Relaxed structures from a DFT study of a single Rh adatom at an A step (with a square microfacet), with Ag in every second site of its edge, of Rh(111)

They can include metastable forms and reference structures, such as a clean host or a free molecule. Learned potentials proposed many of the starting structures, and made any amorphous part.

A clean slab (Ag2Rh78, net moment 1.2 μB), relaxed in r2SCAN+rVV10 with the first 40 atoms held:
80
Lattice="10.7147 0 0 0 11.0444 0 0 0 24.2" pbc="T T F"
Rh -0.001 1.299 2
Rh 2.678 1.299 2
Rh 5.357 1.299 2
Rh 8.036 1.299 2
Rh 1.339 10.07 2.459
Rh 4.018 10.07 2.459
Rh 6.696 10.07 2.459
Rh 9.375 10.07 2.459
Rh -0.001 7.796 2.919
Rh 2.678 7.796 2.919
Rh 5.357 7.796 2.919
Rh 8.036 7.796 2.919
Rh 1.339 5.522 3.378
Rh 4.018 5.522 3.378
Rh 6.696 5.522 3.378
Rh 9.375 5.522 3.378
Rh -0.001 3.248 3.837
Rh 2.678 3.248 3.837
Rh 5.357 3.248 3.837
Rh 8.036 3.248 3.837
Rh 1.339 0.974 4.297
Rh 4.018 0.974 4.297
Rh 6.696 0.974 4.297
Rh 9.375 0.974 4.297
Rh -0.001 9.745 4.756
Rh 2.678 9.745 4.756
Rh 5.357 9.745 4.756
Rh 8.036 9.745 4.756
Rh 1.339 7.471 5.216
Rh 4.018 7.471 5.216
Rh 6.696 7.471 5.216
Rh 9.375 7.471 5.216
Rh -0.001 5.197 5.675
Rh 2.678 5.197 5.675
Rh 5.357 5.197 5.675
Rh 8.036 5.197 5.675
Rh 1.339 2.924 6.134
Rh 4.018 2.924 6.134
Rh 6.696 2.924 6.134
Rh 9.375 2.924 6.134
Rh -0.001 0.654 6.578
Rh 2.678 0.654 6.578
Rh 5.357 0.654 6.578
Rh 8.036 0.654 6.578
Rh 1.339 9.438 7.028
Rh 4.018 9.431 7.025
Rh 6.696 9.438 7.028
Rh 9.375 9.431 7.025
Rh 2.679 7.167 7.487
Rh 5.356 7.167 7.487
Rh 8.036 7.167 7.487
Rh 10.713 7.167 7.487
Rh 1.339 4.889 7.924
Rh 4.018 4.884 7.926
Rh 6.696 4.889 7.924
Rh 9.375 4.884 7.926
Rh -0.001 2.594 8.392
Rh 2.678 2.594 8.392
Rh 5.357 2.594 8.392
Rh 8.036 2.594 8.392
Rh 1.339 0.333 8.917
Rh 4.018 0.305 8.872
Rh 6.696 0.333 8.917
Rh 9.375 0.305 8.872
Rh 0.005 9.108 9.29
Rh 2.672 9.108 9.29
Rh 5.363 9.108 9.29
Rh 8.03 9.108 9.29
Rh 1.339 6.828 9.75
Rh 4.018 6.833 9.752
Rh 6.696 6.828 9.75
Rh 9.375 6.833 9.752
Rh 0.01 4.597 10.185
Rh 2.667 4.597 10.185
Rh 5.368 4.597 10.185
Rh 8.025 4.597 10.185
Rh 1.339 2.358 10.603
Rh 6.696 2.358 10.603
Ag 4.018 2.224 10.858
Ag 9.375 2.224 10.858

A clean slab (Ag2Rh78), relaxed in PBEsol with the first 40 atoms held:
80
Lattice="10.692 0 0 0 11.0211 0 0 0 24.1489" pbc="T T F"
Rh -0.001 1.297 1.996
Rh 2.673 1.297 1.996
Rh 5.346 1.297 1.996
Rh 8.018 1.297 1.996
Rh 1.336 10.049 2.454
Rh 4.009 10.049 2.454
Rh 6.682 10.049 2.454
Rh 9.355 10.049 2.454
Rh -0.001 7.78 2.913
Rh 2.673 7.78 2.913
Rh 5.346 7.78 2.913
Rh 8.018 7.78 2.913
Rh 1.336 5.511 3.371
Rh 4.009 5.511 3.371
Rh 6.682 5.511 3.371
Rh 9.355 5.511 3.371
Rh -0.001 3.241 3.829
Rh 2.673 3.241 3.829
Rh 5.346 3.241 3.829
Rh 8.018 3.241 3.829
Rh 1.336 0.972 4.288
Rh 4.009 0.972 4.288
Rh 6.682 0.972 4.288
Rh 9.355 0.972 4.288
Rh -0.001 9.725 4.746
Rh 2.673 9.725 4.746
Rh 5.346 9.725 4.746
Rh 8.018 9.725 4.746
Rh 1.336 7.455 5.205
Rh 4.009 7.455 5.205
Rh 6.682 7.455 5.205
Rh 9.355 7.455 5.205
Rh -0.001 5.186 5.663
Rh 2.673 5.186 5.663
Rh 5.346 5.186 5.663
Rh 8.018 5.186 5.663
Rh 1.336 2.917 6.122
Rh 4.009 2.917 6.122
Rh 6.682 2.917 6.122
Rh 9.355 2.917 6.122
Rh 0 0.654 6.561
Rh 2.672 0.654 6.561
Rh 5.346 0.654 6.561
Rh 8.018 0.654 6.561
Rh 1.336 9.42 7.005
Rh 4.009 9.415 7.005
Rh 6.682 9.42 7.005
Rh 9.355 9.415 7.005
Rh 2.674 7.154 7.463
Rh 5.345 7.154 7.463
Rh 8.02 7.154 7.463
Rh 10.691 7.154 7.463
Rh 1.336 4.878 7.897
Rh 4.009 4.875 7.905
Rh 6.682 4.878 7.897
Rh 9.355 4.875 7.905
Rh 0.002 2.586 8.369
Rh 2.67 2.586 8.369
Rh 5.348 2.586 8.369
Rh 8.016 2.586 8.369
Rh 1.336 0.331 8.896
Rh 4.009 0.305 8.853
Rh 6.682 0.331 8.896
Rh 9.355 0.305 8.853
Rh 0.006 9.085 9.26
Rh 2.666 9.085 9.26
Rh 5.352 9.085 9.26
Rh 8.012 9.085 9.26
Rh 1.336 6.816 9.712
Rh 4.009 6.809 9.72
Rh 6.682 6.816 9.712
Rh 9.355 6.809 9.72
Rh 0.013 4.594 10.148
Rh 2.659 4.594 10.148
Rh 5.359 4.594 10.148
Rh 8.005 4.594 10.148
Rh 1.336 2.367 10.566
Rh 6.682 2.367 10.566
Ag 4.009 2.243 10.807
Ag 9.355 2.243 10.807

A clean slab (Ag2Rh78), relaxed in RPBE with the first 40 atoms held:
80
Lattice="10.9002 0 0 0 11.2357 0 0 0 24.6191" pbc="T T F"
Rh -0.001 1.322 2.035
Rh 2.725 1.322 2.035
Rh 5.45 1.322 2.035
Rh 8.175 1.322 2.035
Rh 1.362 10.244 2.502
Rh 4.087 10.244 2.502
Rh 6.812 10.244 2.502
Rh 9.537 10.244 2.502
Rh -0.001 7.931 2.969
Rh 2.725 7.931 2.969
Rh 5.45 7.931 2.969
Rh 8.175 7.931 2.969
Rh 1.362 5.618 3.437
Rh 4.087 5.618 3.437
Rh 6.812 5.618 3.437
Rh 9.537 5.618 3.437
Rh -0.001 3.305 3.904
Rh 2.725 3.305 3.904
Rh 5.45 3.305 3.904
Rh 8.175 3.305 3.904
Rh 1.362 0.991 4.371
Rh 4.087 0.991 4.371
Rh 6.812 0.991 4.371
Rh 9.537 0.991 4.371
Rh -0.001 9.914 4.839
Rh 2.725 9.914 4.839
Rh 5.45 9.914 4.839
Rh 8.175 9.914 4.839
Rh 1.362 7.601 5.306
Rh 4.087 7.601 5.306
Rh 6.812 7.601 5.306
Rh 9.537 7.601 5.306
Rh -0.001 5.287 5.773
Rh 2.725 5.287 5.773
Rh 5.45 5.287 5.773
Rh 8.175 5.287 5.773
Rh 1.362 2.974 6.241
Rh 4.087 2.974 6.241
Rh 6.812 2.974 6.241
Rh 9.537 2.974 6.241
Rh 0 0.667 6.682
Rh 2.724 0.667 6.682
Rh 5.45 0.667 6.682
Rh 8.174 0.667 6.682
Rh 1.362 9.604 7.137
Rh 4.087 9.598 7.135
Rh 6.812 9.604 7.137
Rh 9.537 9.598 7.135
Rh 2.725 7.293 7.604
Rh 5.449 7.293 7.604
Rh 8.175 7.293 7.604
Rh 10.899 7.293 7.604
Rh 1.362 4.971 8.046
Rh 6.812 4.971 8.046
Rh 4.087 4.968 8.054
Rh 9.537 4.968 8.054
Rh 0 2.633 8.535
Rh 2.724 2.633 8.535
Rh 5.45 2.633 8.535
Rh 8.175 2.633 8.535
Rh 4.087 0.309 9.016
Rh 9.537 0.309 9.016
Rh 1.362 0.338 9.063
Rh 6.812 0.338 9.063
Rh 0.007 9.261 9.435
Rh 2.717 9.261 9.435
Rh 5.458 9.261 9.435
Rh 8.167 9.261 9.435
Rh 1.362 6.949 9.899
Rh 4.087 6.939 9.908
Rh 6.812 6.949 9.899
Rh 9.537 6.939 9.908
Rh 0.013 4.683 10.342
Rh 2.711 4.683 10.342
Rh 5.463 4.683 10.342
Rh 8.161 4.683 10.342
Rh 1.362 2.416 10.773
Rh 6.812 2.416 10.773
Ag 4.087 2.26 11.083
Ag 9.537 2.26 11.083
